Relaxed structures from a DFT study of interstitial O in a stack of amorphous ZrO2 between Pt(111) electrodes

They can include metastable forms and reference structures, such as a clean host or a free molecule. Learned potentials proposed many of the starting structures, and made any amorphous part.

A periodic cell (O91Pt75Zr45), relaxed in r2SCAN:
211
Lattice="10.0476 0 0 0.3865 10.0402 0 0.5247 0.1948 28.5587" pbc="T T T"
Pt 5.549 2.537 0.05
Pt 6.273 5.243 0.037
Pt 0.122 1.12 0.105
Pt 3.614 4.528 0.111
Pt 4.401 7.191 0.05
Pt 5.197 9.896 0.121
Pt 8.187 3.189 0.159
Pt 0.817 3.811 0.186
Pt 8.981 5.85 0.175
Pt 7.067 7.902 0.219
Pt 1.331 8.1 2.205
Pt 9.043 0.021 2.327
Pt 1.738 0.701 2.254
Pt 4.368 1.444 2.316
Pt 2.44 3.402 2.349
Pt 3.22 6.089 2.338
Pt 7.095 2.074 2.389
Pt 9.78 2.688 2.43
Pt 5.185 4.111 2.36
Pt 7.859 4.765 2.436
Pt 0.563 5.422 2.389
Pt 5.933 6.772 2.427
Pt 8.67 7.431 2.432
Pt 4.031 8.771 2.358
Pt 6.74 9.5 2.378
Pt 3.224 0.278 4.595
Pt 5.943 0.977 4.601
Pt 8.647 1.603 4.649
Pt 1.309 2.267 4.587
Pt 4.002 2.984 4.587
Pt 6.719 3.645 4.645
Pt 9.437 4.322 4.641
Pt 4.782 5.667 4.62
Pt 2.834 7.656 4.556
Pt 5.58 8.342 4.619
Pt 8.3 9.011 4.641
Pt 0.932 9.635 4.617
Pt 2.085 4.977 4.653
Pt 7.529 6.331 4.689
Pt 10.222 7.003 4.667
Pt 2.835 1.827 6.822
Pt 5.554 2.53 6.849
Pt 4.387 7.252 6.814
Pt 5.181 9.918 6.819
Pt 7.511 0.543 6.934
Pt 10.2 1.174 6.888
Pt 8.272 3.195 6.881
Pt 0.941 3.849 6.863
Pt 3.637 4.549 6.893
Pt 6.335 5.199 6.871
Pt 1.696 6.565 6.921
Pt 7.112 7.908 6.877
Pt 2.403 9.21 6.917
Pt 9.066 5.858 6.978
Pt 9.746 8.543 7.034
Pt 4.384 1.43 9.147
Pt 9.786 2.767 9.149
Pt 3.286 6.17 9.142
Pt 5.928 6.78 9.089
Pt 4.006 8.861 9.104
Pt 2.496 3.371 9.166
Pt 5.177 4.064 9.197
Pt 7.826 4.686 9.203
Pt 0.548 5.38 9.189
Pt 6.673 9.471 9.179
Pt 9.001 0.15 9.279
Pt 1.693 0.8 9.282
Pt 7.044 2.091 9.257
Pt 8.533 7.378 9.32
Pt 1.247 8.152 9.253
O 0.97 5.123 11.173
O 3.565 6.55 11.232
O 9.268 0.418 11.327
O 0.907 7.927 11.258
O 8.143 6.947 11.39
Zr 2.898 4.56 11.709
Zr 5.753 6.442 11.722
O 3.702 10.11 11.864
Zr 9.142 4.972 11.987
Zr 1.174 1.442 12.123
Zr 2.76 8.318 12.087
Zr 7.802 1.744 12.221
O 9.777 2.853 12.179
O 7.289 9.741 12.179
O 7.481 3.815 12.322
O 4.907 4.674 12.267
Zr 9.187 8.62 12.256
O 2.707 2.722 12.571
O 5.025 7.999 12.874
Zr 5.008 0.192 13.033
O 1.347 9.704 13.009
O 5.834 2.011 13.065
O 6.657 6.047 13.462
O 9.733 5.951 13.516
O 2.366 5.042 13.609
Zr 6.101 4.01 13.923
O 2.41 7.691 13.932
O 8.319 1.23 14.038
O 9.25 8.508 14.186
O 1.133 1.712 14.391
O 3.522 0.285 14.581
Zr 2.455 3.26 14.664
Zr 5.673 7.339 14.845
Zr 1.146 6.264 14.902
O 6.292 9.463 14.903
O 4.473 3.331 15.038
Zr 1.955 9.62 15.053
O 7.827 3.859 15.156
O 0.634 4.034 15.338
Zr 9.313 2.369 15.444
O 5.619 5.436 15.679
O 7.399 7.331 15.825
Zr 8.292 9.325 15.771
O 9.9 0.304 16
O 1.398 7.938 16.148
O 4.321 7.94 16.229
O 2.554 5.502 16.3
Zr 4.908 10.031 16.478
Zr 7.62 5.436 16.601
O 7.71 1.16 16.835
O 2.614 3.039 16.839
O 9.622 5.835 16.788
Zr 4.529 4.135 17.038
O 2.575 0.139 17.071
O 4.838 1.73 17.427
O 9.792 2.64 17.426
Zr 0.993 4.375 17.507
O 8.974 8.674 17.539
O 6.496 3.894 17.55
Zr 2.749 7.399 17.625
O 6.17 9.173 17.852
Zr 9.641 0.446 18.096
O 4.355 5.899 18.258
O 1.455 6.191 18.497
O 7.558 6.393 18.461
Zr 2.822 1.822 18.608
Zr 6.678 1.965 18.568
Zr 9.681 7.186 18.787
O 1.087 8.691 18.782
Zr 5.685 7.678 19.075
O 4.33 3.306 19.164
O 1.772 3.544 19.186
O 1.098 1.016 19.285
O 3.734 8.181 19.271
O 8.21 0.658 19.485
O 9.632 5.125 19.64
O 7.414 3.218 19.949
O 5.856 1.125 20.233
Zr 7.688 5.062 20.235
O 3.348 0.757 20.317
Zr 4.193 4.98 20.261
O 5.908 5.976 20.303
O 8.648 7.962 20.516
Zr 2.102 9.36 20.522
O 6.047 8.561 20.934
Zr 0.937 4.11 21.011
O 2.457 5.477 20.99
Zr 7.629 9.864 21.106
O 1.043 7.622 21.268
Zr 4.459 1.762 21.68
O 2.231 2.728 21.757
O 0.57 0.242 21.872
O 4.899 3.743 21.862
O 8.147 5.585 22.125
O 3.319 8.694 22.122
O 9.67 3.046 22.173
O 4.427 6.417 22.174
Zr 9.399 7.298 22.425
O 6.077 0.722 22.68
O 10.598 5.467 22.652
Zr 2.37 6.73 22.686
Zr 5.128 8.29 22.776
O 8.223 8.951 23.02
Zr 1.104 1.651 23.087
O 3.389 1.325 23.472
Zr 5.083 5.021 23.533
Zr 9.018 4.282 23.695
O 2.968 4.986 23.821
O 0.994 7.843 23.871
O 6.855 4.02 23.971
O 6.008 6.81 24.09
O 8.97 1.348 24.203
O 0.852 3.276 24.518
O 9.004 6.232 24.486
O 3.6 7.594 24.497
Zr 7.232 0.266 24.587
O 5.481 9.364 24.584
O 1.448 0.548 25.134
Zr 3.822 0.903 25.343
O 5.822 1.72 25.371
Zr 1.914 8.437 25.504
O 4.746 4.573 25.55
Zr 2.566 4.421 25.704
O 8.576 3.642 25.763
Zr 5.357 7.657 25.812
O 7.366 8.494 25.844
Zr 9.914 2.024 25.995
Zr 6.546 3.584 25.957
Zr 8.604 6.974 26.207
O 3.277 2.505 26.43
O 2.236 6.363 26.431
O 8.221 0.891 26.502
O 6.832 5.848 26.548
O 10.167 8.315 26.525
O 3.73 9.185 26.477
O 0.957 3.739 26.832
Pt 7.986 0.72 28.497
Pt 3.395 2.083 28.474
Pt 2.21 6.633 28.483
Pt 10.34 8.69 28.546
Pt 3.072 9.389 28.47

A periodic cell (O91Pt75Zr45), relaxed in r2SCAN:
211
Lattice="10.0476 0 0 0.3865 10.0402 0 0.5247 0.1948 28.5587" pbc="T T T"
Pt 0.077 1.187 0.004
Pt 5.495 2.631 0.05
Pt 0.788 3.804 0.012
Pt 9.86 8.523 -0.002
Pt 4.729 0.057 0.112
Pt 8.204 3.19 0.062
Pt 3.507 4.487 0.084
Pt 6.249 5.261 0.069
Pt 8.996 5.782 0.139
Pt 4.19 7.07 0.144
Pt 7.189 7.877 0.268
Pt 1.692 0.732 2.241
Pt 1.304 8.116 2.24
Pt 9.016 0.056 2.293
Pt 4.337 1.474 2.296
Pt 7.068 2.1 2.348
Pt 9.754 2.73 2.373
Pt 2.4 3.421 2.354
Pt 5.144 4.151 2.361
Pt 7.825 4.778 2.417
Pt 0.529 5.431 2.399
Pt 3.165 6.098 2.357
Pt 5.893 6.803 2.433
Pt 8.654 7.444 2.392
Pt 3.999 8.801 2.369
Pt 6.693 9.512 2.38
Pt 3.198 0.304 4.594
Pt 5.919 1 4.592
Pt 8.617 1.623 4.612
Pt 1.273 2.296 4.564
Pt 3.98 3.005 4.573
Pt 6.699 3.661 4.63
Pt 9.406 4.34 4.627
Pt 4.752 5.679 4.636
Pt 2.802 7.678 4.594
Pt 5.552 8.361 4.619
Pt 8.276 9.027 4.631
Pt 0.904 9.666 4.599
Pt 2.056 5.005 4.662
Pt 7.508 6.352 4.678
Pt 10.195 7.03 4.667
Pt 2.81 1.847 6.812
Pt 5.526 2.549 6.832
Pt 4.373 7.269 6.826
Pt 5.158 9.936 6.813
Pt 7.495 0.558 6.92
Pt 10.18 1.19 6.862
Pt 8.247 3.204 6.87
Pt 0.91 3.857 6.861
Pt 3.608 4.567 6.906
Pt 6.318 5.213 6.869
Pt 1.677 6.567 6.949
Pt 7.097 7.92 6.87
Pt 2.38 9.226 6.926
Pt 9.048 5.865 6.972
Pt 9.735 8.554 7.022
Pt 4.37 1.438 9.138
Pt 9.76 2.758 9.138
Pt 5.922 6.788 9.093
Pt 3.995 8.871 9.112
Pt 2.477 3.373 9.162
Pt 5.163 4.067 9.189
Pt 7.812 4.691 9.203
Pt 0.533 5.374 9.196
Pt 3.281 6.182 9.162
Pt 6.655 9.476 9.163
Pt 8.977 0.144 9.266
Pt 1.676 0.809 9.283
Pt 7.027 2.096 9.251
Pt 8.525 7.38 9.317
Pt 1.239 8.158 9.254
O 0.965 5.109 11.182
O 3.57 6.548 11.231
O 9.265 0.418 11.323
O 0.911 7.927 11.263
O 8.145 6.947 11.395
Zr 2.904 4.555 11.695
Zr 5.766 6.436 11.725
O 3.738 10.103 11.863
Zr 9.141 4.969 11.996
Zr 1.176 1.451 12.093
Zr 2.774 8.326 12.073
Zr 7.811 1.737 12.232
O 9.776 2.848 12.217
Zr 9.194 8.615 12.247
O 7.3 9.735 12.192
O 7.481 3.807 12.318
O 4.908 4.677 12.281
O 2.71 2.722 12.567
O 5.041 7.988 12.881
Zr 5.025 0.182 13.04
O 1.376 9.721 12.993
O 5.844 2.005 13.077
O 9.738 5.947 13.527
O 6.674 6.04 13.466
O 2.376 5.043 13.604
Zr 6.107 4.004 13.921
O 2.427 7.697 13.923
O 8.324 1.212 14.054
O 9.292 8.507 14.182
O 1.151 1.71 14.403
O 3.54 0.261 14.594
Zr 2.464 3.263 14.658
Zr 5.693 7.334 14.85
Zr 1.168 6.266 14.888
O 6.311 9.456 14.918
O 4.48 3.325 15.041
Zr 1.968 9.626 15.035
O 7.842 3.851 15.155
O 0.649 4.035 15.341
Zr 9.333 2.362 15.442
O 5.633 5.429 15.684
O 7.423 7.323 15.823
Zr 8.319 9.326 15.756
O 9.92 0.3 16.003
O 1.422 7.938 16.141
O 2.571 5.503 16.298
O 4.377 7.924 16.282
Zr 4.931 10.03 16.495
Zr 7.636 5.421 16.595
O 7.731 1.155 16.843
O 2.628 3.039 16.846
O 9.635 5.824 16.808
Zr 4.545 4.125 17.04
O 2.598 0.138 17.083
O 4.858 1.738 17.432
O 9.817 2.629 17.425
Zr 1.015 4.367 17.507
O 8.99 8.668 17.529
O 6.509 3.886 17.55
Zr 2.756 7.395 17.622
O 6.184 9.199 17.897
Zr 9.66 0.434 18.095
O 4.371 5.891 18.269
O 1.475 6.177 18.497
O 7.576 6.376 18.458
Zr 2.83 1.821 18.606
Zr 6.708 1.967 18.574
Zr 9.697 7.17 18.765
O 1.103 8.677 18.777
Zr 5.682 7.639 19.029
O 4.33 3.307 19.17
O 1.761 3.525 19.201
O 1.117 0.995 19.301
O 3.731 8.169 19.282
O 8.226 0.635 19.483
O 9.669 5.146 19.694
O 7.503 3.229 19.925
O 3.383 0.746 20.302
O 5.896 1.181 20.272
Zr 4.218 4.972 20.274
Zr 7.721 5.074 20.259
O 5.933 5.961 20.301
O 8.676 7.924 20.506
Zr 2.15 9.345 20.506
O 6.054 8.518 20.881
Zr 0.971 4.113 21.039
O 2.475 5.473 20.994
Zr 7.616 9.806 21.064
O 1.084 7.638 21.275
Zr 4.437 1.754 21.691
O 2.295 2.731 21.774
O 0.693 0.265 21.918
O 4.957 3.732 21.87
O 3.358 8.704 22.145
O 8.193 5.569 22.161
O 4.45 6.426 22.161
O 9.782 3.056 22.32
Zr 9.444 7.306 22.423
O 5.935 0.522 22.66
O 10.649 5.48 22.68
Zr 2.411 6.74 22.693
Zr 5.174 8.334 22.766
O 8.276 8.988 22.948
Zr 1.166 1.649 23.129
O 3.383 1.337 23.523
Zr 5.141 5.042 23.512
Zr 9.054 4.324 23.774
O 3.018 4.954 23.794
O 1.028 7.865 23.857
O 6.918 4.042 24.006
O 6.065 6.837 24.025
O 8.972 1.291 24.2
O 9.086 6.227 24.529
O 3.624 7.523 24.538
Zr 7.165 0.212 24.576
O 5.458 9.36 24.651
O 0.909 3.339 24.836
O 1.426 0.545 25.134
O 5.775 1.756 25.339
Zr 3.793 0.899 25.401
O 4.768 4.611 25.535
Zr 1.927 8.395 25.525
O 7.5 8.463 25.619
Zr 2.591 4.437 25.656
O 8.602 3.587 25.838
Zr 5.397 7.613 25.795
Zr 9.798 1.826 25.959
Zr 6.541 3.578 25.979
Zr 8.651 7.004 26.233
O 3.176 2.553 26.408
O 2.083 6.304 26.382
O 8.074 0.847 26.494
O 10.187 8.39 26.534
O 3.665 9.187 26.505
O 6.841 5.913 26.556
O 5.995 8.505 27.672
Pt 7.942 0.74 28.536
Pt 3.263 2.134 28.452
Pt 2.085 6.572 28.476
Pt 3.034 9.436 28.519

A periodic cell (O91Pt75Zr45), relaxed in r2SCAN:
211
Lattice="10.0476 0 0 0.3865 10.0402 0 0.5247 0.1948 28.5587" pbc="T T T"
Pt 7.58 0.484 -0.003
Pt 0.288 1.127 0.001
Pt 6.513 5.221 0.042
Pt 9.348 5.667 0.008
Pt 5.727 2.531 0.061
Pt 8.443 3.093 0.063
Pt 1.124 3.737 0.144
Pt 3.821 4.495 0.136
Pt 4.585 7.185 0.112
Pt 5.326 9.877 0.12
Pt 7.208 7.884 0.159
Pt 1.456 8.101 2.212
Pt 1.838 0.708 2.269
Pt 4.471 1.441 2.277
Pt 8.053 4.756 2.31
Pt 8.823 7.379 2.297
Pt 9.554 10.049 2.287
Pt 7.238 2.051 2.36
Pt 9.925 2.674 2.382
Pt 2.597 3.402 2.407
Pt 5.355 4.098 2.376
Pt 0.724 5.414 2.371
Pt 3.375 6.076 2.39
Pt 6.097 6.757 2.42
Pt 4.142 8.775 2.376
Pt 6.851 9.456 2.39
Pt 3.332 0.292 4.594
Pt 6.05 0.971 4.579
Pt 8.75 1.577 4.621
Pt 1.401 2.273 4.592
Pt 4.133 2.986 4.586
Pt 6.878 3.653 4.589
Pt 9.554 4.317 4.596
Pt 4.9 5.659 4.626
Pt 7.659 6.325 4.634
Pt 10.322 7.01 4.618
Pt 2.932 7.671 4.574
Pt 5.675 8.324 4.621
Pt 8.396 8.978 4.598
Pt 1.028 9.644 4.608
Pt 2.186 4.986 4.681
Pt 2.93 1.841 6.818
Pt 5.651 2.535 6.819
Pt 8.363 3.192 6.845
Pt 6.429 5.2 6.839
Pt 4.468 7.253 6.82
Pt 5.269 9.922 6.808
Pt 7.597 0.538 6.916
Pt 0.242 1.179 6.884
Pt 1.024 3.854 6.865
Pt 3.723 4.554 6.908
Pt 9.148 5.861 6.941
Pt 1.77 6.575 6.918
Pt 7.198 7.898 6.859
Pt 2.49 9.222 6.92
Pt 9.831 8.548 6.991
Pt 4.447 1.43 9.133
Pt 9.852 2.773 9.139
Pt 3.345 6.175 9.146
Pt 5.989 6.772 9.085
Pt 4.076 8.863 9.107
Pt 7.112 2.1 9.237
Pt 2.567 3.375 9.177
Pt 5.252 4.062 9.174
Pt 7.893 4.688 9.178
Pt 0.613 5.386 9.17
Pt 1.302 8.163 9.24
Pt 6.737 9.477 9.159
Pt 9.055 0.161 9.257
Pt 1.759 0.807 9.285
Pt 8.58 7.373 9.296
O 0.965 5.142 11.165
O 3.567 6.566 11.237
O 0.92 7.948 11.245
O 9.27 0.426 11.317
O 8.16 6.955 11.385
Zr 2.884 4.576 11.721
Zr 5.742 6.452 11.725
O 3.305 0.089 11.882
Zr 9.129 4.973 11.969
Zr 1.176 1.452 12.128
Zr 2.76 8.332 12.103
Zr 7.798 1.749 12.223
O 9.771 2.856 12.164
Zr 9.191 8.629 12.24
O 7.288 9.748 12.185
O 7.475 3.818 12.338
O 4.897 4.676 12.253
O 2.693 2.745 12.591
O 5.016 8.013 12.88
Zr 4.997 0.199 13.05
O 1.338 9.718 13.013
O 5.825 2.017 13.074
O 9.701 5.929 13.514
O 6.619 6.051 13.474
O 2.336 5.068 13.614
Zr 6.073 4.012 13.925
O 2.405 7.704 13.946
O 8.312 1.225 14.04
O 9.269 8.494 14.175
O 1.121 1.73 14.401
O 3.51 0.264 14.594
Zr 2.42 3.298 14.683
Zr 1.102 6.292 14.901
Zr 5.637 7.349 14.86
O 6.273 9.475 14.923
O 4.439 3.348 15.048
Zr 1.936 9.644 15.061
O 7.778 3.847 15.174
O 0.589 4.045 15.351
Zr 9.289 2.378 15.458
O 5.588 5.443 15.704
Zr 8.285 9.331 15.738
O 7.374 7.34 15.808
O 9.877 0.322 16.008
O 1.364 7.965 16.148
O 2.482 5.53 16.296
O 4.328 7.937 16.293
Zr 4.891 10.045 16.511
Zr 7.584 5.441 16.595
O 7.68 1.157 16.846
O 9.578 5.857 16.79
O 2.577 3.074 16.861
O 2.55 0.168 17.076
Zr 4.516 4.125 17.069
O 4.811 1.773 17.416
O 9.755 2.652 17.438
Zr 0.944 4.395 17.53
O 8.925 8.674 17.513
O 6.482 3.916 17.612
Zr 2.69 7.394 17.625
O 6.109 9.223 17.931
Zr 9.577 0.449 18.105
O 4.265 5.874 18.274
O 7.491 6.411 18.443
O 1.394 6.207 18.517
Zr 2.761 1.844 18.613
Zr 6.644 1.942 18.592
Zr 9.61 7.193 18.777
O 1.012 8.701 18.787
Zr 5.598 7.642 19.052
O 4.287 3.293 19.201
O 1.726 3.566 19.22
O 1.036 1.03 19.293
O 3.652 8.181 19.267
O 8.143 0.6 19.494
O 9.577 5.11 19.617
O 7.448 3.156 19.968
Zr 7.61 5.026 20.178
O 3.291 0.767 20.3
O 5.814 1.151 20.274
Zr 4.1 4.961 20.309
O 5.826 5.928 20.284
O 8.576 7.937 20.51
Zr 2.053 9.368 20.509
O 5.966 8.486 20.895
Zr 0.849 4.125 21.044
O 2.357 5.485 21.03
Zr 7.51 9.786 21.095
O 0.966 7.664 21.307
Zr 4.369 1.739 21.691
O 2.188 2.763 21.785
O 0.62 0.283 21.93
O 4.817 3.727 21.913
O 8.113 5.508 22.048
O 3.284 8.707 22.061
O 4.35 6.404 22.192
O 9.674 3.038 22.33
Zr 9.301 7.27 22.423
O 5.789 0.464 22.651
O 10.531 5.471 22.697
Zr 2.301 6.792 22.695
Zr 5.067 8.354 22.812
O 8.117 8.921 23.022
Zr 1.107 1.675 23.136
O 3.321 1.354 23.526
Zr 4.993 5.03 23.57
Zr 8.939 4.316 23.751
O 0.907 7.803 23.943
O 6.794 4.058 23.991
O 2.848 5.1 23.966
O 5.903 6.819 24.115
O 8.92 1.167 24.23
O 8.749 6.292 24.341
O 3.539 7.748 24.394
O 5.428 9.353 24.696
Zr 7.476 10.133 24.718
O 0.828 3.298 24.819
O 1.412 0.546 25.157
Zr 3.768 0.978 25.41
O 5.749 1.714 25.379
Zr 1.904 8.477 25.519
O 4.699 4.639 25.595
O 8.5 3.476 25.749
Zr 2.32 4.572 25.794
Zr 5.231 7.598 25.846
Zr 9.731 1.79 25.932
O 7.303 8.397 25.921
Zr 6.461 3.608 25.977
Zr 8.737 6.855 26.182
O 3.11 2.641 26.404
O 8.076 0.738 26.532
O 10.35 5.546 26.542
O 2.768 6.614 26.504
O 10.167 8.393 26.532
O 3.721 9.241 26.516
O 6.954 5.734 26.568
Pt 3.565 2.082 28.423
Pt 2.494 6.663 28.535
Pt 10.478 8.662 28.534
Pt 3.195 9.42 28.513

A periodic cell (O91Pt75Zr45), relaxed in r2SCAN:
211
Lattice="10.0476 0 0 0.3865 10.0402 0 0.5247 0.1948 28.5587" pbc="T T T"
Pt 0.758 3.863 0.041
Pt 3.466 4.664 0.036
Pt 5.471 2.607 0.065
Pt 8.198 3.231 0.084
Pt 6.299 5.25 0.092
Pt 5.141 10.006 0.138
Pt 8.918 5.868 0.168
Pt 4.368 7.344 0.237
Pt 7.059 7.962 0.223
Pt 1.701 0.772 2.227
Pt 2.462 3.495 2.247
Pt 1.293 8.15 2.206
Pt 9.032 0.102 2.282
Pt 4.336 1.492 2.335
Pt 5.156 4.178 2.348
Pt 7.07 2.136 2.365
Pt 9.778 2.77 2.381
Pt 0.52 5.47 2.411
Pt 3.173 6.145 2.41
Pt 5.935 6.83 2.446
Pt 8.659 7.489 2.434
Pt 4 8.825 2.383
Pt 6.724 9.55 2.395
Pt 7.834 4.798 2.46
Pt 1.312 2.337 4.534
Pt 3.208 0.327 4.603
Pt 5.929 1.028 4.605
Pt 8.644 1.669 4.611
Pt 3.979 3.04 4.563
Pt 9.417 4.369 4.644
Pt 4.772 5.718 4.639
Pt 2.799 7.715 4.606
Pt 5.559 8.397 4.635
Pt 8.288 9.077 4.644
Pt 0.917 9.706 4.58
Pt 6.694 3.684 4.655
Pt 2.064 5.026 4.66
Pt 7.511 6.392 4.699
Pt 10.191 7.061 4.691
Pt 2.808 1.891 6.816
Pt 5.529 2.578 6.845
Pt 4.378 7.3 6.835
Pt 5.162 9.973 6.831
Pt 7.5 0.597 6.918
Pt 10.184 1.22 6.864
Pt 8.254 3.237 6.882
Pt 0.922 3.89 6.854
Pt 3.618 4.595 6.898
Pt 6.321 5.247 6.878
Pt 1.679 6.604 6.946
Pt 7.104 7.957 6.893
Pt 2.388 9.264 6.916
Pt 9.05 5.897 6.996
Pt 9.74 8.593 7.022
Pt 4.376 1.471 9.149
Pt 9.77 2.792 9.139
Pt 5.92 6.815 9.108
Pt 3.996 8.898 9.113
Pt 2.481 3.404 9.169
Pt 5.164 4.1 9.199
Pt 7.813 4.719 9.212
Pt 0.541 5.403 9.206
Pt 3.281 6.209 9.16
Pt 6.662 9.504 9.174
Pt 8.992 0.172 9.265
Pt 1.685 0.836 9.276
Pt 7.035 2.122 9.259
Pt 8.52 7.398 9.333
Pt 1.236 8.175 9.251
O 0.968 5.137 11.19
O 3.567 6.548 11.25
O 9.27 0.436 11.325
O 0.908 7.945 11.258
O 8.153 6.959 11.412
Zr 2.9 4.555 11.705
Zr 5.756 6.432 11.737
O 3.721 10.1 11.874
Zr 9.141 4.979 12.003
Zr 1.169 1.448 12.119
Zr 2.764 8.32 12.084
Zr 7.806 1.749 12.227
O 9.78 2.86 12.206
O 7.295 9.746 12.184
O 7.479 3.816 12.326
O 4.901 4.672 12.295
Zr 9.191 8.638 12.254
O 2.707 2.719 12.577
O 5.041 7.99 12.892
Zr 5.02 0.18 13.045
O 1.353 9.71 13.011
O 5.841 2.004 13.083
O 6.669 6.036 13.477
O 2.373 5.034 13.619
O 9.73 5.923 13.553
Zr 6.106 4.001 13.933
O 2.416 7.688 13.932
O 8.332 1.22 14.041
O 9.257 8.498 14.185
O 1.147 1.702 14.406
O 3.535 0.263 14.598
Zr 2.465 3.253 14.669
Zr 1.165 6.25 14.903
Zr 5.689 7.326 14.859
O 6.307 9.448 14.921
Zr 1.965 9.611 15.05
O 4.48 3.314 15.053
O 7.836 3.84 15.171
O 0.648 4.019 15.355
Zr 9.328 2.35 15.45
O 5.631 5.419 15.696
O 7.415 7.311 15.844
Zr 8.309 9.303 15.78
O 9.912 0.284 16.007
O 1.415 7.923 16.152
O 2.568 5.489 16.311
O 4.353 7.921 16.268
Zr 4.923 10.023 16.496
Zr 7.634 5.411 16.612
O 7.727 1.139 16.848
O 9.632 5.809 16.824
O 2.627 3.026 16.858
O 2.589 0.132 17.088
Zr 4.544 4.109 17.052
O 4.859 1.723 17.442
O 9.812 2.611 17.436
Zr 1.011 4.351 17.518
O 6.511 3.876 17.572
Zr 2.754 7.376 17.63
O 8.993 8.651 17.55
O 6.187 9.172 17.876
Zr 9.663 0.418 18.105
O 4.373 5.878 18.274
O 1.474 6.158 18.513
O 7.576 6.369 18.479
Zr 2.824 1.806 18.622
Zr 6.712 1.946 18.576
Zr 9.699 7.158 18.8
O 1.112 8.657 18.784
Zr 5.694 7.638 19.045
O 4.318 3.298 19.175
O 1.746 3.507 19.213
O 1.114 0.974 19.311
O 3.74 8.151 19.284
O 8.234 0.626 19.498
O 9.656 5.132 19.712
O 7.486 3.197 19.951
O 5.884 1.125 20.244
O 3.377 0.724 20.312
Zr 4.207 4.966 20.277
Zr 7.705 5.046 20.265
O 5.925 5.956 20.314
O 8.678 7.943 20.533
Zr 2.149 9.315 20.518
O 6.059 8.527 20.901
O 2.465 5.453 21.011
Zr 0.961 4.095 21.053
Zr 7.626 9.823 21.1
O 1.074 7.612 21.285
Zr 4.462 1.727 21.686
O 2.288 2.718 21.768
O 4.962 3.702 21.848
O 0.674 0.235 21.915
O 3.37 8.655 22.132
O 8.18 5.552 22.161
O 4.449 6.363 22.189
O 9.778 3.03 22.34
Zr 9.423 7.285 22.446
O 6.046 0.654 22.678
O 10.636 5.461 22.708
Zr 2.398 6.718 22.714
Zr 5.178 8.232 22.756
O 8.161 8.878 23.022
Zr 1.182 1.62 23.117
O 3.386 1.31 23.486
Zr 5.153 4.936 23.523
Zr 9.063 4.314 23.787
O 3.012 4.933 23.81
O 1.004 7.853 23.865
O 6.951 3.963 23.997
O 6.033 6.74 24.088
O 8.958 1.183 24.211
O 9.021 6.248 24.524
O 3.576 7.488 24.53
Zr 7.107 0.175 24.607
O 5.422 9.315 24.564
O 0.942 3.283 24.827
O 1.448 0.508 25.116
Zr 3.758 0.854 25.369
O 5.742 1.668 25.354
O 4.783 4.375 25.467
Zr 1.901 8.309 25.557
Zr 2.582 4.406 25.656
O 8.663 3.544 25.807
Zr 5.347 7.541 25.8
Zr 9.813 1.76 25.926
O 7.32 8.458 25.869
Zr 6.591 3.482 25.978
O 1.837 6.239 26.343
Zr 8.624 6.991 26.253
O 3.137 2.495 26.413
O 8.017 0.913 26.5
O 10.099 8.466 26.499
O 3.676 9.147 26.497
O 6.935 5.738 26.576
O 4.391 6.388 27.202
Pt 3.287 2.184 28.444
Pt 7.916 0.78 28.528
Pt 1.945 6.678 28.49
Pt 10.279 8.817 28.529
Pt 3.012 9.492 28.478
Pt 0.602 1.442 28.552
